Relaxed crystal structures

Y5HfN5 (C2/m), relaxed in r2SCAN:
{"group": "C2/m", "cell": {"a": 10.816, "b": 4.831, "c": 6.832, "beta": 108.64}, "sites": [["Y", "2a", 0, 0, 0], ["Y", "4i", 0.3255, 0, 0.1734], ["Y", "4i", 0.3307, 0, 0.6572], ["Hf", "2c", 0, 0, 0.5], ["N", "2d", 0, 0.5, 0.5], ["N", "4i", 0.1587, 0, 0.3401], ["N", "4i", 0.158, 0, 0.8176]]}

ScHf5N5 (C2/m), relaxed in r2SCAN:
{"group": "C2/m", "cell": {"a": 10.084, "b": 4.533, "c": 6.364, "beta": 108.68}, "sites": [["Sc", "2a", 0, 0, 0], ["Hf", "2c", 0, 0, 0.5], ["Hf", "4i", 0.331, 0, 0.1636], ["Hf", "4i", 0.331, 0, 0.6696], ["N", "2b", 0, 0.5, 0], ["N", "4i", 0.1665, 0, 0.332], ["N", "4i", 0.169, 0, 0.8364]]}

Sc3Hf3N5 (C2/m), relaxed in r2SCAN:
{"group": "C2/m", "cell": {"a": 10.085, "b": 4.502, "c": 6.4, "beta": 108.06}, "sites": [["Sc", "2a", 0, 0, 0], ["Sc", "4i", 0.3249, 0, 0.1652], ["Hf", "4i", 0.3288, 0, 0.6545], ["Hf", "2c", 0, 0, 0.5], ["N", "2d", 0, 0.5, 0.5], ["N", "4i", 0.1667, 0, 0.334], ["N", "4i", 0.1664, 0, 0.8295]]}
